Relaxed structures from a DFT study of the reaction Si2H6(g) → Si2H5* + H* (dissociative adsorption) at the two atoms of one dimer (bare Si and bare Si) on clean Si(001)-2×1, with one P atom just under the site

They can include metastable forms and reference structures, such as a clean host or a free molecule. Learned potentials proposed many of the starting structures, and made any amorphous part.

A slab (H38PSi113, net moment 1 μB), relaxed in r2SCAN+rVV10 with the first 64 atoms held:
152
Lattice="15.3748 0 0 0 15.3748 0 0 0 27.5" pbc="T T F"
H 1.922 0.789 6
H 5.766 0.789 6
H 9.609 0.789 6
H 13.453 0.789 6
H 1.922 3.055 6
H 5.766 3.055 6
H 9.609 3.055 6
H 13.453 3.055 6
H 1.922 4.633 6
H 5.766 4.633 6
H 9.609 4.633 6
H 13.453 4.633 6
H 1.922 6.899 6
H 5.766 6.899 6
H 9.609 6.899 6
H 13.453 6.899 6
H 1.922 8.476 6
H 5.766 8.476 6
H 9.609 8.476 6
H 13.453 8.476 6
H 1.922 10.742 6
H 5.766 10.742 6
H 9.609 10.742 6
H 13.453 10.742 6
H 1.922 12.32 6
H 5.766 12.32 6
H 9.609 12.32 6
H 13.453 12.32 6
H 1.922 14.586 6
H 5.766 14.586 6
H 9.609 14.586 6
H 13.453 14.586 6
Si 1.922 1.922 6.968
Si 5.766 1.922 6.968
Si 9.609 1.922 6.968
Si 13.453 1.922 6.968
Si 1.922 5.766 6.968
Si 5.766 5.766 6.968
Si 9.609 5.766 6.968
Si 13.453 5.766 6.968
Si 1.922 9.609 6.968
Si 5.766 9.609 6.968
Si 9.609 9.609 6.968
Si 13.453 9.609 6.968
Si 1.922 13.453 6.968
Si 5.766 13.453 6.968
Si 9.609 13.453 6.968
Si 13.453 13.453 6.968
Si 0 1.922 8.327
Si 3.844 1.922 8.327
Si 7.687 1.922 8.327
Si 11.531 1.922 8.327
Si 0 5.766 8.327
Si 3.844 5.766 8.327
Si 7.687 5.766 8.327
Si 11.531 5.766 8.327
Si 0 9.609 8.327
Si 3.844 9.609 8.327
Si 7.687 9.609 8.327
Si 11.531 9.609 8.327
Si 0 13.453 8.327
Si 3.844 13.453 8.327
Si 7.687 13.453 8.327
Si 11.531 13.453 8.327
Si 3.887 -0.001 9.686
Si 7.668 -0.001 9.688
Si 11.594 0.002 9.688
Si 15.356 0.001 9.692
Si 3.859 3.847 9.684
Si 7.62 3.841 9.668
Si 11.559 3.844 9.681
Si 15.339 3.842 9.683
Si 3.885 7.686 9.682
Si 7.646 7.691 9.665
Si 11.585 7.683 9.68
Si 15.367 7.687 9.684
Si 3.866 11.531 9.687
Si 7.637 11.529 9.692
Si 11.558 11.533 9.687
Si 15.33 11.533 9.687
Si 9.576 3.813 10.918
Si 9.607 7.705 10.914
Si 9.638 15.37 10.949
Si 1.939 0.002 10.967
Si 1.91 3.842 10.966
Si 1.944 7.69 10.968
Si 1.906 11.536 10.958
Si 9.6 11.534 10.956
Si 5.746 3.831 11.132
Si 13.443 3.827 11.126
Si 5.781 7.71 11.126
Si 13.477 7.692 11.125
Si 5.746 11.53 11.145
Si 13.434 11.542 11.141
Si 5.783 15.365 11.13
Si 13.475 0.004 11.155
Si 9.535 5.76 12.185
Si 1.918 1.924 12.29
Si 9.601 1.915 12.275
Si 1.956 5.764 12.282
Si 1.927 9.617 12.28
Si 9.561 9.601 12.268
Si 1.917 13.453 12.284
Si 9.61 13.455 12.293
Si 5.744 1.909 12.53
Si 5.774 5.774 12.506
Si 13.502 5.759 12.502
Si 13.491 9.606 12.534
Si 13.463 1.931 12.569
Si 5.764 9.613 12.557
Si 5.748 13.452 12.55
Si 13.46 13.457 12.566
P 7.809 5.776 13.679
Si 11.401 5.753 13.652
Si 3.738 1.808 13.801
Si 11.406 1.831 13.799
Si 0.115 2.032 13.826
Si 7.761 2.056 13.773
Si 0.138 5.661 13.806
Si 3.777 5.875 13.822
Si 3.738 9.515 13.803
Si 7.798 9.564 13.799
Si 11.445 9.611 13.762
Si 0.123 9.724 13.811
Si 0.112 13.351 13.813
Si 7.776 13.366 13.804
Si 3.728 13.556 13.808
Si 11.43 13.581 13.825
Si 0.981 0 14.535
Si 8.657 0.041 14.548
Si 2.914 3.844 14.522
Si 0.995 7.695 14.513
Si 2.858 11.534 14.531
Si 10.477 11.582 14.549
Si 10.481 3.828 14.631
Si 10.43 7.669 14.601
Si 8.145 3.978 15.181
Si 8.124 7.591 15.168
Si 8.269 11.476 15.18
Si 3.204 -0.001 15.26
Si 10.882 0.029 15.259
Si 0.693 3.853 15.266
Si 3.213 7.699 15.255
Si 0.636 11.536 15.272
H 13.349 3.852 15.919
H 13.517 7.36 15.912
H 10.964 4.07 16.378
H 11.141 7.406 16.407
Si 12.389 4.488 16.844
Si 12.499 6.84 16.855
H 12.47 3.906 18.205
H 12.708 7.383 18.22

A slab (H38PSi113, net moment 1 μB), relaxed in r2SCAN+rVV10 with the first 64 atoms held:
152
Lattice="15.3748 0 0 0 15.3748 0 0 0 27.5" pbc="T T F"
H 1.922 0.789 6
H 5.766 0.789 6
H 9.609 0.789 6
H 13.453 0.789 6
H 1.922 3.055 6
H 5.766 3.055 6
H 9.609 3.055 6
H 13.453 3.055 6
H 1.922 4.633 6
H 5.766 4.633 6
H 9.609 4.633 6
H 13.453 4.633 6
H 1.922 6.899 6
H 5.766 6.899 6
H 9.609 6.899 6
H 13.453 6.899 6
H 1.922 8.476 6
H 5.766 8.476 6
H 9.609 8.476 6
H 13.453 8.476 6
H 1.922 10.742 6
H 5.766 10.742 6
H 9.609 10.742 6
H 13.453 10.742 6
H 1.922 12.32 6
H 5.766 12.32 6
H 9.609 12.32 6
H 13.453 12.32 6
H 1.922 14.586 6
H 5.766 14.586 6
H 9.609 14.586 6
H 13.453 14.586 6
Si 1.922 1.922 6.968
Si 5.766 1.922 6.968
Si 9.609 1.922 6.968
Si 13.453 1.922 6.968
Si 1.922 5.766 6.968
Si 5.766 5.766 6.968
Si 9.609 5.766 6.968
Si 13.453 5.766 6.968
Si 1.922 9.609 6.968
Si 5.766 9.609 6.968
Si 9.609 9.609 6.968
Si 13.453 9.609 6.968
Si 1.922 13.453 6.968
Si 5.766 13.453 6.968
Si 9.609 13.453 6.968
Si 13.453 13.453 6.968
Si 0 1.922 8.327
Si 3.844 1.922 8.327
Si 7.687 1.922 8.327
Si 11.531 1.922 8.327
Si 0 5.766 8.327
Si 3.844 5.766 8.327
Si 7.687 5.766 8.327
Si 11.531 5.766 8.327
Si 0 9.609 8.327
Si 3.844 9.609 8.327
Si 7.687 9.609 8.327
Si 11.531 9.609 8.327
Si 0 13.453 8.327
Si 3.844 13.453 8.327
Si 7.687 13.453 8.327
Si 11.531 13.453 8.327
Si 3.907 -0.001 9.682
Si 7.675 -0.001 9.689
Si 11.583 -0.001 9.691
Si 15.355 0 9.687
Si 3.867 3.848 9.688
Si 7.641 3.842 9.68
Si 11.556 3.843 9.682
Si 15.32 3.844 9.683
Si 3.9 7.686 9.676
Si 7.669 7.69 9.67
Si 11.587 7.685 9.683
Si 15.356 7.686 9.681
Si 3.857 11.532 9.687
Si 7.629 11.531 9.686
Si 11.541 11.53 9.688
Si 15.306 11.531 9.683
Si 1.952 0.001 10.941
Si 1.901 3.847 10.948
Si 9.592 3.813 10.947
Si 1.95 7.69 10.936
Si 9.622 7.695 10.936
Si 1.886 11.536 10.941
Si 9.579 11.527 10.958
Si 9.632 15.365 10.967
Si 13.477 -0.001 11.146
Si 5.759 3.83 11.137
Si 13.431 3.836 11.137
Si 5.796 7.708 11.12
Si 13.479 7.688 11.134
Si 5.737 11.541 11.139
Si 13.418 11.531 11.142
Si 5.795 15.373 11.139
Si 9.667 5.753 12.219
Si 1.928 1.922 12.27
Si 9.619 1.911 12.296
Si 1.954 5.775 12.268
Si 1.909 9.61 12.26
Si 9.599 9.601 12.272
Si 9.599 13.442 12.289
Si 1.919 13.456 12.272
Si 5.791 5.782 12.508
Si 13.455 5.764 12.528
Si 5.751 9.616 12.54
Si 13.434 9.604 12.545
Si 5.772 1.914 12.551
Si 13.451 1.922 12.554
Si 13.445 13.45 12.552
Si 5.769 13.457 12.557
P 7.865 5.725 13.647
Si 3.745 1.812 13.8
Si 11.427 1.825 13.811
Si 0.11 2.027 13.797
Si 7.792 2.054 13.797
Si 0.115 5.658 13.787
Si 3.776 5.875 13.82
Si 11.428 5.861 13.785
Si 3.724 9.508 13.786
Si 11.405 9.48 13.798
Si 0.09 9.719 13.794
Si 7.78 9.707 13.778
Si 0.1 13.348 13.804
Si 7.791 13.36 13.819
Si 11.421 13.546 13.808
Si 3.739 13.564 13.802
Si 0.99 -0.001 14.537
Si 8.667 0.028 14.544
Si 2.873 3.842 14.535
Si 0.97 7.691 14.522
Si 2.851 11.538 14.531
Si 10.543 11.515 14.516
Si 10.603 3.851 14.591
Si 8.634 7.68 14.593
Si 0.645 3.849 15.248
Si 8.303 3.958 15.188
Si 3.198 7.701 15.248
Si 8.325 11.512 15.246
Si 10.889 15.372 15.24
Si 3.216 0.001 15.263
Si 10.913 7.654 15.278
Si 0.628 11.528 15.254
H 5.848 6.241 16.133
H 7.943 7.406 16.224
H 5.432 9.988 16.365
Si 6.638 7.111 17.032
Si 5.752 9.207 17.584
H 7.139 6.35 18.201
H 4.537 8.995 18.407
H 6.784 9.915 18.382

A slab (H38PSi113, net moment 1 μB), relaxed in r2SCAN+rVV10 with the first 64 atoms held:
152
Lattice="15.3748 0 0 0 15.3748 0 0 0 27.5" pbc="T T F"
H 1.922 0.789 6
H 5.766 0.789 6
H 9.609 0.789 6
H 13.453 0.789 6
H 1.922 3.055 6
H 5.766 3.055 6
H 9.609 3.055 6
H 13.453 3.055 6
H 1.922 4.633 6
H 5.766 4.633 6
H 9.609 4.633 6
H 13.453 4.633 6
H 1.922 6.899 6
H 5.766 6.899 6
H 9.609 6.899 6
H 13.453 6.899 6
H 1.922 8.476 6
H 5.766 8.476 6
H 9.609 8.476 6
H 13.453 8.476 6
H 1.922 10.742 6
H 5.766 10.742 6
H 9.609 10.742 6
H 13.453 10.742 6
H 1.922 12.32 6
H 5.766 12.32 6
H 9.609 12.32 6
H 13.453 12.32 6
H 1.922 14.586 6
H 5.766 14.586 6
H 9.609 14.586 6
H 13.453 14.586 6
Si 1.922 1.922 6.968
Si 5.766 1.922 6.968
Si 9.609 1.922 6.968
Si 13.453 1.922 6.968
Si 1.922 5.766 6.968
Si 5.766 5.766 6.968
Si 9.609 5.766 6.968
Si 13.453 5.766 6.968
Si 1.922 9.609 6.968
Si 5.766 9.609 6.968
Si 9.609 9.609 6.968
Si 13.453 9.609 6.968
Si 1.922 13.453 6.968
Si 5.766 13.453 6.968
Si 9.609 13.453 6.968
Si 13.453 13.453 6.968
Si 0 1.922 8.327
Si 3.844 1.922 8.327
Si 7.687 1.922 8.327
Si 11.531 1.922 8.327
Si 0 5.766 8.327
Si 3.844 5.766 8.327
Si 7.687 5.766 8.327
Si 11.531 5.766 8.327
Si 0 9.609 8.327
Si 3.844 9.609 8.327
Si 7.687 9.609 8.327
Si 11.531 9.609 8.327
Si 0 13.453 8.327
Si 3.844 13.453 8.327
Si 7.687 13.453 8.327
Si 11.531 13.453 8.327
Si 3.903 0.001 9.682
Si 7.671 0 9.685
Si 11.586 0.001 9.688
Si 15.354 0 9.687
Si 3.862 3.847 9.685
Si 7.63 3.841 9.671
Si 11.559 3.844 9.678
Si 15.322 3.844 9.68
Si 3.899 7.685 9.679
Si 7.671 7.69 9.675
Si 11.587 7.685 9.688
Si 15.358 7.687 9.685
Si 3.856 11.533 9.685
Si 7.634 11.531 9.691
Si 11.541 11.529 9.692
Si 15.307 11.53 9.685
Si 1.949 0.001 10.943
Si 1.899 3.847 10.948
Si 9.583 3.805 10.922
Si 1.951 7.691 10.946
Si 9.622 7.699 10.949
Si 1.888 11.535 10.943
Si 9.581 11.529 10.973
Si 9.63 15.365 10.954
Si 5.792 -0.001 11.135
Si 5.752 3.83 11.132
Si 13.436 3.837 11.132
Si 5.797 7.709 11.125
Si 13.48 7.69 11.139
Si 5.736 11.545 11.135
Si 13.42 11.526 11.147
Si 13.477 15.373 11.144
Si 9.627 5.738 12.201
Si 1.922 1.923 12.27
Si 9.604 1.908 12.269
Si 1.952 5.77 12.272
Si 1.916 9.613 12.269
Si 9.601 9.602 12.304
Si 1.922 13.456 12.271
Si 9.613 13.454 12.29
Si 5.766 1.917 12.544
Si 5.784 5.775 12.508
Si 13.467 5.759 12.527
Si 5.742 9.622 12.534
Si 13.452 1.925 12.55
Si 13.442 9.603 12.56
Si 5.766 13.462 12.551
Si 13.449 13.45 12.552
P 7.846 5.717 13.659
Si 11.408 5.843 13.741
Si 3.741 1.815 13.798
Si 11.409 1.815 13.779
Si 0.107 2.03 13.803
Si 7.787 2.071 13.789
Si 0.122 5.663 13.799
Si 3.775 5.879 13.826
Si 3.729 9.511 13.799
Si 11.414 9.489 13.82
Si 0.102 9.715 13.804
Si 7.751 9.729 13.793
Si 0.104 13.348 13.801
Si 7.792 13.382 13.806
Si 11.429 13.549 13.807
Si 3.738 13.564 13.802
Si 8.668 7.703 14.447
Si 0.989 0 14.533
Si 8.673 0.045 14.527
Si 2.875 3.845 14.534
Si 0.997 7.691 14.535
Si 2.854 11.54 14.537
Si 10.561 11.524 14.548
Si 10.604 3.84 14.637
Si 10.902 0.005 15.243
Si 8.259 3.956 15.219
Si 10.868 7.619 15.234
Si 8.331 11.541 15.237
Si 3.213 0.003 15.259
Si 0.647 3.848 15.256
Si 3.223 7.7 15.269
Si 0.628 11.533 15.257
H 11.316 4.102 16.244
H 12.969 2.414 16.715
H 9.04 1.791 17.375
Si 11.899 3.195 17.374
H 12.482 4.238 18.253
Si 10.124 2.02 18.356
H 10.643 0.739 18.888
H 9.616 2.866 19.466

A slab (H32PSi111, net moment 1 μB), relaxed in r2SCAN+rVV10 with the first 64 atoms held:
144
Lattice="15.3748 0 0 0 15.3748 0 0 0 27.5" pbc="T T F"
H 1.922 0.789 6
H 5.766 0.789 6
H 9.609 0.789 6
H 13.453 0.789 6
H 1.922 3.055 6
H 5.766 3.055 6
H 9.609 3.055 6
H 13.453 3.055 6
H 1.922 4.633 6
H 5.766 4.633 6
H 9.609 4.633 6
H 13.453 4.633 6
H 1.922 6.899 6
H 5.766 6.899 6
H 9.609 6.899 6
H 13.453 6.899 6
H 1.922 8.476 6
H 5.766 8.476 6
H 9.609 8.476 6
H 13.453 8.476 6
H 1.922 10.742 6
H 5.766 10.742 6
H 9.609 10.742 6
H 13.453 10.742 6
H 1.922 12.32 6
H 5.766 12.32 6
H 9.609 12.32 6
H 13.453 12.32 6
H 1.922 14.586 6
H 5.766 14.586 6
H 9.609 14.586 6
H 13.453 14.586 6
Si 1.922 1.922 6.968
Si 5.766 1.922 6.968
Si 9.609 1.922 6.968
Si 13.453 1.922 6.968
Si 1.922 5.766 6.968
Si 5.766 5.766 6.968
Si 9.609 5.766 6.968
Si 13.453 5.766 6.968
Si 1.922 9.609 6.968
Si 5.766 9.609 6.968
Si 9.609 9.609 6.968
Si 13.453 9.609 6.968
Si 1.922 13.453 6.968
Si 5.766 13.453 6.968
Si 9.609 13.453 6.968
Si 13.453 13.453 6.968
Si 0 1.922 8.327
Si 3.844 1.922 8.327
Si 7.687 1.922 8.327
Si 11.531 1.922 8.327
Si 0 5.766 8.327
Si 3.844 5.766 8.327
Si 7.687 5.766 8.327
Si 11.531 5.766 8.327
Si 0 9.609 8.327
Si 3.844 9.609 8.327
Si 7.687 9.609 8.327
Si 11.531 9.609 8.327
Si 0 13.453 8.327
Si 3.844 13.453 8.327
Si 7.687 13.453 8.327
Si 11.531 13.453 8.327
Si 3.907 -0.001 9.681
Si 7.674 -0.001 9.687
Si 11.586 0 9.687
Si 15.356 0 9.685
Si 3.866 3.847 9.688
Si 7.636 3.841 9.677
Si 11.555 3.845 9.683
Si 15.32 3.844 9.68
Si 3.902 7.687 9.677
Si 7.673 7.69 9.676
Si 11.584 7.685 9.688
Si 15.358 7.687 9.683
Si 3.855 11.533 9.685
Si 7.628 11.532 9.687
Si 11.539 11.529 9.688
Si 15.304 11.531 9.681
Si 1.952 0.001 10.939
Si 1.899 3.846 10.945
Si 9.586 3.807 10.94
Si 1.953 7.69 10.94
Si 1.884 11.535 10.939
Si 9.622 7.696 10.956
Si 9.577 11.532 10.96
Si 9.635 15.363 10.958
Si 13.478 -0.001 11.141
Si 5.756 3.83 11.137
Si 13.434 3.837 11.135
Si 5.798 7.711 11.124
Si 13.48 7.687 11.137
Si 5.733 11.547 11.137
Si 13.418 11.528 11.142
Si 5.793 15.372 11.136
Si 9.644 5.739 12.226
Si 1.925 1.921 12.268
Si 9.617 1.904 12.285
Si 1.956 5.771 12.27
Si 1.91 9.612 12.263
Si 9.594 9.61 12.29
Si 9.605 13.447 12.285
Si 1.917 13.455 12.269
Si 5.769 1.911 12.547
Si 13.454 1.924 12.549
Si 5.788 5.781 12.51
Si 13.468 5.759 12.531
Si 5.742 9.626 12.536
Si 13.441 9.603 12.55
Si 13.445 13.45 12.546
Si 5.767 13.461 12.559
P 7.845 5.729 13.669
Si 3.742 1.808 13.8
Si 11.432 1.808 13.805
Si 0.109 2.03 13.8
Si 7.791 2.05 13.788
Si 0.125 5.657 13.799
Si 11.43 5.84 13.773
Si 3.778 5.881 13.825
Si 3.723 9.512 13.797
Si 11.412 9.502 13.805
Si 0.096 9.712 13.801
Si 7.75 9.75 13.796
Si 0.096 13.343 13.799
Si 7.796 13.376 13.813
Si 3.732 13.564 13.805
Si 11.425 13.554 13.804
Si 8.684 7.725 14.401
Si 8.69 0.035 14.525
Si 2.879 3.844 14.531
Si 10.559 3.832 14.513
Si 0.998 7.688 14.535
Si 2.835 11.54 14.535
Si 10.548 11.532 14.524
Si 0.98 15.371 14.535
Si 8.292 3.938 15.198
Si 10.861 7.646 15.225
Si 3.203 0.001 15.263
Si 0.657 3.844 15.254
Si 3.224 7.702 15.268
Si 0.61 11.529 15.261
Si 8.329 11.545 15.258
Si 10.909 15.372 15.257
